Relaxed point defects in SrAs4 (P41212)

Each is one defect in a periodic cell, named by the atoms that it adds and removes. Nearby atoms may have rearranged, and its site needn't be the most stable one. Unless it was free, the lattice is the bulk crystal's, which may come from another functional.

One interstitial H atom (As64HSr16, charge +1), relaxed in r2SCAN:
81
Lattice="11.8337 0 0 0 11.8337 0 0 0 17.1847" pbc="T T T"
Sr 1.39 1.317 0.029
Sr 7.303 1.311 0.018
As 4.777 3.561 0.854
As 10.833 3.587 0.934
As 4.929 9.471 0.904
As 10.768 9.553 0.933
H 5.433 6.499 1.013
As 11.72 5.542 2.079
As 5.795 11.415 2.089
As 11.671 11.472 2.109
As 9.039 2.582 2.227
As 5.598 5.51 2.17
As 3.1 8.48 2.182
As 3.107 2.553 2.28
As 9.029 8.495 2.276
As 4.054 0.622 3.428
As 9.911 0.658 3.431
As 9.978 6.577 3.425
As 3.877 6.653 3.548
Sr 1.535 4.261 4.35
Sr 7.687 4.386 4.341
Sr 1.634 10.238 4.3
Sr 7.56 10.264 4.345
As 5.31 1.944 5.194
As 11.191 1.906 5.226
As 11.226 7.846 5.24
As 5.28 7.885 5.252
As 3.366 2.809 6.365
As 9.29 2.813 6.428
As 3.323 8.728 6.41
As 9.276 8.712 6.395
As 0.402 0.141 6.525
As 6.309 0.187 6.541
As 6.287 6.072 6.507
As 0.383 6.069 6.561
As 2.33 1.052 7.694
As 8.234 1.059 7.732
As 2.317 6.958 7.731
As 8.22 6.956 7.7
Sr 4.576 4.558 8.599
Sr 4.572 10.508 8.608
Sr 10.502 10.486 8.614
Sr 10.487 4.578 8.654
As 1.064 2.309 9.504
As 6.967 2.323 9.528
As 1.069 8.226 9.535
As 6.951 8.217 9.497
As 0.181 0.379 10.682
As 6.082 0.381 10.687
As 0.206 6.281 10.701
As 6.074 6.283 10.675
As 2.836 3.324 10.818
As 8.714 9.248 10.808
As 2.835 9.269 10.836
As 8.715 3.35 10.867
As 1.978 5.258 12.006
As 7.845 5.305 12.013
As 1.952 11.205 12.006
As 7.852 11.188 11.989
Sr 4.352 1.622 12.911
Sr 10.244 1.597 12.902
Sr 4.349 7.527 12.902
Sr 10.267 7.547 12.873
As 0.688 3.982 13.773
As 6.561 4.054 13.826
As 0.676 9.928 13.792
As 6.577 9.924 13.783
As 8.533 9.066 14.94
As 2.591 3.102 14.994
As 8.469 3.091 14.976
As 2.595 9.012 14.966
As 11.478 5.739 15.079
As 5.555 11.665 15.131
As 11.495 11.686 15.13
As 5.538 5.8 15.196
As 9.594 4.805 16.278
As 3.555 4.909 16.286
As 3.641 10.748 16.307
As 9.547 10.814 16.283
Sr 7.555 7.192 17.119
Sr 1.262 7.335 17.164

One interstitial H atom (As64HSr16, charge -1), loosely relaxed in r2SCAN:
81
Lattice="11.8337 0 0 0 11.8337 0 0 0 17.1847" pbc="T T T"
As 10.933 3.657 0.857
As 4.859 9.429 0.924
As 10.757 9.476 0.863
As 5.195 3.185 1.652
As 5.234 5.612 1.818
As 9.052 2.668 2.049
As 11.607 11.46 2.034
As 0.06 5.534 2.064
As 8.978 8.295 2.067
As 2.98 8.426 2.136
As 5.791 11.335 2.131
As 3.095 2.224 2.406
H 5.896 2.828 3.01
As 9.877 0.773 3.315
As 10.037 6.502 3.321
As 4.047 0.37 3.619
As 3.891 6.661 3.562
Sr 7.429 4.461 4.039
Sr 7.747 10.193 4.229
Sr 1.511 10.183 4.268
Sr 1.702 4.2 4.359
As 11.102 2.068 5.13
As 11.238 7.802 5.165
As 5.303 7.992 5.188
As 5.349 1.77 5.295
As 9.149 2.981 6.272
As 0.329 0.282 6.409
As 6.346 6.16 6.408
As 9.399 8.748 6.434
As 3.398 8.892 6.398
As 6.514 0.043 6.546
As 3.491 2.75 6.51
As 0.529 6.095 6.484
As 2.23 1.068 7.724
As 8.298 1.194 7.708
As 8.246 7.006 7.685
As 2.377 7.109 7.691
Sr 10.571 4.599 8.52
Sr 4.647 4.728 8.581
Sr 4.581 10.652 8.639
Sr 10.548 10.663 8.6
As 1.072 8.41 9.421
As 6.979 2.428 9.502
As 6.967 8.288 9.47
As 1.02 2.325 9.554
As 0.049 6.535 10.553
As 2.773 3.54 10.716
As 6.129 6.387 10.74
As 8.711 9.421 10.738
As 0.195 0.416 10.824
As 6 0.586 10.752
As 8.812 3.418 10.756
As 2.838 9.337 10.811
As 1.777 5.444 11.866
As 7.98 5.373 11.944
As 7.751 11.261 12.003
As 2.01 11.231 12.104
Sr 4.22 7.549 12.907
Sr 10.227 7.699 12.893
Sr 10.163 1.66 12.952
Sr 4.345 2.013 13.017
As 0.225 4.279 13.471
As 6.749 4.076 13.721
As 6.457 9.923 13.739
As 0.668 9.903 13.838
As 1.824 2.777 14.446
As 5.107 5.415 14.971
As 8.312 8.974 14.981
As 5.367 11.678 15.01
As 8.557 3.245 15.099
As 11.553 5.995 15.134
As 2.451 8.884 15.148
As 11.372 11.645 15.123
As 3.609 3.685 15.877
As 9.672 5.016 16.344
As 3.571 10.688 16.321
As 9.442 10.712 16.288
Sr 7.128 6.976 17.016
Sr 1.419 1.314 17.117
Sr 7.21 1.252 17.097
Sr 2.258 6.34 17.081

One interstitial H atom (As64HSr16, atomic moments summing to 0.5 μB), relaxed in r2SCAN:
81
Lattice="11.8337 0 0 0 11.8337 0 0 0 17.1847" pbc="T T T"
As 10.925 3.643 0.837
As 4.862 9.419 0.941
As 10.791 9.484 0.868
As 5.213 3.184 1.656
As 5.189 5.615 1.755
As 0.041 5.544 2.018
As 9.05 2.695 2.066
As 9.011 8.345 2.105
As 2.965 8.425 2.138
As 5.765 11.339 2.138
As 11.595 11.467 2.059
As 3.096 2.258 2.397
H 5.885 2.818 3.004
As 9.862 0.786 3.322
As 10.047 6.514 3.316
As 3.879 6.647 3.548
As 4.023 0.389 3.613
Sr 7.414 4.495 4.033
Sr 1.671 4.22 4.343
Sr 1.498 10.182 4.286
Sr 7.719 10.212 4.253
As 11.09 2.069 5.138
As 11.23 7.796 5.184
As 5.293 7.961 5.192
As 5.305 1.796 5.299
As 9.126 2.988 6.257
As 0.311 0.288 6.426
As 6.319 6.136 6.431
As 9.363 8.719 6.425
As 3.385 8.869 6.389
As 6.481 0.077 6.545
As 3.439 2.773 6.502
As 0.521 6.091 6.5
As 2.229 1.06 7.72
As 8.288 1.198 7.695
As 8.234 6.974 7.69
As 2.375 7.093 7.7
Sr 10.557 4.583 8.508
Sr 4.611 4.7 8.601
Sr 4.581 10.633 8.616
Sr 10.509 10.645 8.579
As 1.056 8.408 9.407
As 1.006 2.314 9.549
As 6.966 2.425 9.488
As 6.954 8.277 9.455
As 0.058 6.52 10.547
As 6.016 0.56 10.729
As 8.794 3.415 10.743
As 6.116 6.379 10.725
As 8.709 9.381 10.733
As 0.173 0.403 10.805
As 2.752 3.482 10.778
As 2.828 9.334 10.788
As 7.97 5.372 11.923
As 1.806 5.461 11.851
As 7.765 11.237 11.981
As 1.979 11.209 12.083
Sr 10.111 1.622 12.916
Sr 4.258 7.617 12.892
Sr 10.231 7.696 12.889
Sr 4.309 1.86 12.989
As 0.257 4.317 13.445
As 6.738 4.059 13.679
As 0.672 9.896 13.843
As 6.497 9.928 13.753
As 1.892 3.012 14.664
As 5.269 5.551 14.96
As 8.35 8.982 14.995
As 8.536 3.214 15.072
As 11.538 5.97 15.149
As 5.401 11.659 15.053
As 11.385 11.657 15.1
As 2.454 8.874 15.152
As 3.878 3.744 15.797
As 9.632 4.985 16.329
As 3.583 10.668 16.332
As 9.474 10.725 16.294
Sr 7.265 1.222 17.132
Sr 2.266 6.336 17.088
Sr 7.176 7.058 17.094
Sr 1.427 1.219 17.164
